Relaxed structures from a DFT study of these cases:
- an antiparallel bilayer of HfSe2 in AbC AcB stacking; at +2% biaxial strain, sites lettered from the bottom, anions in capitals
- an antiparallel bilayer of HfSe2 midway between AbC AcB and AbC BaC stacking; at +2% biaxial strain, sites lettered from the bottom, anions in capitals
- an antiparallel bilayer of HfSe2 in AbC CbA stacking; at +2% biaxial strain, sites lettered from the bottom, anions in capitals
- an antiparallel bilayer of HfSe2 sliding from AbC AcB to AbC BaC stacking; at +2% biaxial strain, sites lettered from the bottom, anions in capitals
- an antiparallel bilayer of HfSe2 with its upper layer shifted 1/6 of the cell's long diagonal from AbC CbA stacking; at +2% biaxial strain, sites lettered from the bottom, anions in capitals
- an antiparallel bilayer of HfSe2 with its upper layer shifted 5/12 of the cell's long diagonal from AbC CbA stacking; at +2% biaxial strain, sites lettered from the bottom, anions in capitals

They can include metastable forms, forms that only their symmetry keeps from distorting, and reference structures, such as a clean host or a free molecule. Many lattices were held, and may come from another functional.

A free-standing sheet (1 Hf and 2 Se atoms), relaxed in r2SCAN+rVV10:
3
Lattice="3.3111 -1.9117 0 3.3111 1.9117 0 0 0 18" pbc="T T F"
Se 0 0 7.474
Hf 2.207 0 9
Se 4.415 0 10.526

A free-standing sheet (2 Hf and 4 Se atoms), relaxed in r2SCAN+rVV10:
6
Lattice="3.3111 -1.9117 0 3.3111 1.9117 0 0 0 24" pbc="T T F"
Se 0 0 7.069
Hf 2.207 0 8.596
Se 4.415 0 10.12
Se 4.415 0 13.88
Hf 2.207 0 15.404
Se 0 0 16.931

A free-standing sheet (2 Hf and 4 Se atoms), relaxed in r2SCAN+rVV10 with the layers' lateral shift held:
6
Lattice="3.3111 -1.9117 0 3.3111 1.9117 0 0 0 24" pbc="T T F"
Se 0.001 0 7.196
Hf 2.21 0 8.722
Se 4.411 0 10.247
Se 5.522 0 13.753
Hf 3.308 0 15.278
Se 1.103 0 16.804

A free-standing sheet (2 Hf and 4 Se atoms), relaxed in r2SCAN+rVV10:
6
Lattice="3.3111 -1.9117 0 3.3111 1.9117 0 0 0 24" pbc="T T F"
Se 0 0 7.349
Hf 2.207 0 8.875
Se 4.415 0 10.401
Se 0 0 13.599
Hf 4.415 0 15.126
Se 2.207 0 16.651

A free-standing sheet (2 Hf and 4 Se atoms), relaxed in r2SCAN+rVV10 with the layers' lateral shift held:
6
Lattice="3.3111 -1.9117 0 3.3111 1.9117 0 0 0 24" pbc="T T F"
Se 6.621 0 7.323
Hf 2.207 0 8.849
Se 4.416 0 10.375
Se 0.55 0 13.625
Hf 4.968 0 15.151
Se 2.759 0 16.677

A free-standing sheet (2 Hf and 4 Se atoms), relaxed in r2SCAN+rVV10 with the layers' lateral shift held:
6
Lattice="3.3111 -1.9117 0 3.3111 1.9117 0 0 0 24" pbc="T T F"
Se 0 0 7.298
Hf 2.208 0 8.824
Se 4.415 0 10.35
Se 1.104 0 13.65
Hf 5.519 0 15.176
Se 3.311 0 16.702

A free-standing sheet (1 Hf and 2 Se atoms), relaxed in r2SCAN+rVV10:
3
Lattice="3.2879 -1.9117 0 3.2879 1.9117 0 0 0 18" pbc="T T F"
Se 6.573 0 7.468
Hf 2.192 0 9
Se 4.387 0 10.532

A free-standing sheet (1 Hf and 2 Se atoms), relaxed in r2SCAN+rVV10:
3
Lattice="3.3343 -1.9117 0 3.3343 1.9117 0 0 0 18" pbc="T T F"
Se 0.003 0 7.48
Hf 2.223 0 9
Se 4.443 0 10.52

A free-standing sheet (1 Hf and 2 Se atoms), relaxed in rev-vdW-DF2:
3
Lattice="3.2984 -1.9044 0 3.2984 1.9044 0 0 0 18" pbc="T T F"
Se 0 0 7.451
Hf 2.199 0 9
Se 4.398 0 10.549

A free-standing sheet (2 Hf and 4 Se atoms), relaxed in rev-vdW-DF2:
6
Lattice="3.2984 -1.9044 0 3.2984 1.9044 0 0 0 24" pbc="T T F"
Se 0 0 7.083
Hf 2.199 0 8.633
Se 4.398 0 10.181
Se 4.398 0 13.819
Hf 2.199 0 15.367
Se 0 0 16.917

A free-standing sheet (2 Hf and 4 Se atoms), relaxed in rev-vdW-DF2 with the layers' lateral shift held:
6
Lattice="3.2984 -1.9044 0 3.2984 1.9044 0 0 0 24" pbc="T T F"
Se 0 0 7.191
Hf 2.203 0 8.74
Se 4.394 0 10.29
Se 5.502 0 13.71
Hf 3.294 0 15.26
Se 1.099 0 16.809

A free-standing sheet (2 Hf and 4 Se atoms), relaxed in rev-vdW-DF2:
6
Lattice="3.2984 -1.9044 0 3.2984 1.9044 0 0 0 24" pbc="T T F"
Se 0 0 7.34
Hf 2.199 0 8.89
Se 4.398 0 10.441
Se 0 0 13.559
Hf 4.398 0 15.111
Se 2.199 0 16.659

A free-standing sheet (2 Hf and 4 Se atoms), relaxed in rev-vdW-DF2 with the layers' lateral shift held:
6
Lattice="3.2984 -1.9044 0 3.2984 1.9044 0 0 0 24" pbc="T T F"
Se 6.596 0 7.319
Hf 2.199 0 8.869
Se 4.399 0 10.419
Se 0.548 0 13.581
Hf 4.95 0 15.132
Se 2.749 0 16.68

A free-standing sheet (2 Hf and 4 Se atoms), relaxed in rev-vdW-DF2 with the layers' lateral shift held:
6
Lattice="3.2984 -1.9044 0 3.2984 1.9044 0 0 0 24" pbc="T T F"
Se 0 0 7.297
Hf 2.2 0 8.847
Se 4.398 0 10.397
Se 1.099 0 13.603
Hf 5.498 0 15.153
Se 3.298 0 16.703

A free-standing sheet (1 Hf and 2 Se atoms), relaxed in rev-vdW-DF2:
3
Lattice="3.2754 -1.9044 0 3.2754 1.9044 0 0 0 18" pbc="T T F"
Se 6.548 0 7.445
Hf 2.184 0 9
Se 4.37 0 10.555

A free-standing sheet (1 Hf and 2 Se atoms), relaxed in rev-vdW-DF2:
3
Lattice="3.3215 -1.9044 0 3.3215 1.9044 0 0 0 18" pbc="T T F"
Se 0.003 0 7.457
Hf 2.214 0 9
Se 4.426 0 10.543

A free-standing sheet (1 Hf and 2 Se atoms), relaxed in optB86b-vdW:
3
Lattice="3.2936 -1.9015 0 3.2936 1.9015 0 0 0 18" pbc="T T F"
Se 0 0 7.449
Hf 2.196 0 9
Se 4.391 0 10.551

A free-standing sheet (2 Hf and 4 Se atoms), relaxed in optB86b-vdW:
6
Lattice="3.2936 -1.9015 0 3.2936 1.9015 0 0 0 24" pbc="T T F"
Se 0 0 7.076
Hf 2.196 0 8.628
Se 4.391 0 10.178
Se 4.391 0 13.822
Hf 2.196 0 15.372
Se 0 0 16.924

A free-standing sheet (2 Hf and 4 Se atoms), relaxed in optB86b-vdW with the layers' lateral shift held:
6
Lattice="3.2936 -1.9015 0 3.2936 1.9015 0 0 0 24" pbc="T T F"
Se 0.001 0 7.186
Hf 2.199 0 8.738
Se 4.387 0 10.29
Se 5.494 0 13.71
Hf 3.289 0 15.262
Se 1.097 0 16.813

A free-standing sheet (2 Hf and 4 Se atoms), relaxed in optB86b-vdW:
6
Lattice="3.2936 -1.9015 0 3.2936 1.9015 0 0 0 24" pbc="T T F"
Se 0 0 7.334
Hf 2.196 0 8.886
Se 4.391 0 10.439
Se 0 0 13.561
Hf 4.391 0 15.115
Se 2.196 0 16.665

A free-standing sheet (2 Hf and 4 Se atoms), relaxed in optB86b-vdW with the layers' lateral shift held:
6
Lattice="3.2936 -1.9015 0 3.2936 1.9015 0 0 0 24" pbc="T T F"
Se 6.586 0 7.312
Hf 2.195 0 8.864
Se 4.393 0 10.416
Se 0.547 0 13.584
Hf 4.942 0 15.137
Se 2.745 0 16.688

A free-standing sheet (2 Hf and 4 Se atoms), relaxed in optB86b-vdW with the layers' lateral shift held:
6
Lattice="3.2936 -1.9015 0 3.2936 1.9015 0 0 0 24" pbc="T T F"
Se 0 0 7.29
Hf 2.196 0 8.842
Se 4.391 0 10.395
Se 1.097 0 13.605
Hf 5.49 0 15.158
Se 3.293 0 16.71

A free-standing sheet (1 Hf and 2 Se atoms), relaxed in optB86b-vdW:
3
Lattice="3.2705 -1.9015 0 3.2705 1.9015 0 0 0 18" pbc="T T F"
Se 6.538 0 7.443
Hf 2.18 0 9
Se 4.364 0 10.557

A free-standing sheet (1 Hf and 2 Se atoms), relaxed in optB86b-vdW:
3
Lattice="3.3166 -1.9015 0 3.3166 1.9015 0 0 0 18" pbc="T T F"
Se 0.003 0 7.455
Hf 2.211 0 9
Se 4.419 0 10.545

A free-standing sheet (1 Hf and 2 Se atoms), relaxed in LDA:
3
Lattice="3.2457 -1.8739 0 3.2457 1.8739 0 0 0 18" pbc="T T F"
Se 0 0 7.468
Hf 2.164 0 9
Se 4.328 0 10.532

A free-standing sheet (2 Hf and 4 Se atoms), relaxed in LDA:
6
Lattice="3.2457 -1.8739 0 3.2457 1.8739 0 0 0 24" pbc="T T F"
Se 0 0 7.178
Hf 2.164 0 8.711
Se 4.328 0 10.244
Se 4.328 0 13.756
Hf 2.164 0 15.289
Se 0 0 16.822

A free-standing sheet (2 Hf and 4 Se atoms), relaxed in LDA with the layers' lateral shift held:
6
Lattice="3.2457 -1.8739 0 3.2457 1.8739 0 0 0 24" pbc="T T F"
Se 0 0 7.285
Hf 2.166 0 8.818
Se 4.325 0 10.352
Se 5.412 0 13.648
Hf 3.242 0 15.182
Se 1.082 0 16.715

A free-standing sheet (2 Hf and 4 Se atoms), relaxed in LDA:
6
Lattice="3.2457 -1.8739 0 3.2457 1.8739 0 0 0 24" pbc="T T F"
Se 0 0 7.438
Hf 2.164 0 8.97
Se 4.328 0 10.507
Se 0 0 13.493
Hf 4.328 0 15.031
Se 2.164 0 16.562

A free-standing sheet (2 Hf and 4 Se atoms), relaxed in LDA with the layers' lateral shift held:
6
Lattice="3.2457 -1.8739 0 3.2457 1.8739 0 0 0 24" pbc="T T F"
Se 6.491 0 7.415
Hf 2.164 0 8.947
Se 4.328 0 10.484
Se 0.539 0 13.516
Hf 4.871 0 15.053
Se 2.704 0 16.585

A free-standing sheet (2 Hf and 4 Se atoms), relaxed in LDA with the layers' lateral shift held:
6
Lattice="3.2457 -1.8739 0 3.2457 1.8739 0 0 0 24" pbc="T T F"
Se -0.001 0 7.394
Hf 2.165 0 8.926
Se 4.327 0 10.462
Se 1.081 0 13.538
Hf 5.411 0 15.074
Se 3.245 0 16.606

A free-standing sheet (1 Hf and 2 Se atoms), relaxed in LDA:
3
Lattice="3.2229 -1.8739 0 3.2229 1.8739 0 0 0 18" pbc="T T F"
Se 6.443 0 7.461
Hf 2.149 0 9
Se 4.301 0 10.539

A free-standing sheet (1 Hf and 2 Se atoms), relaxed in LDA:
3
Lattice="3.2684 -1.8739 0 3.2684 1.8739 0 0 0 18" pbc="T T F"
Se 0.003 0 7.474
Hf 2.179 0 9
Se 4.355 0 10.526

A free-standing sheet (2 Hf and 4 Se atoms), relaxed in r2SCAN+rVV10 with the layers' lateral shift held:
6
Lattice="3.3111 -1.9117 0 3.3111 1.9117 0 0 0 24" pbc="T T F"
Se 3.311 1.91 7.262
Hf 2.208 -0.002 8.787
Se 4.415 0.004 10.313
Se 1.104 0.474 13.687
Hf 5.519 0.48 15.213
Se 3.311 0.48 16.738
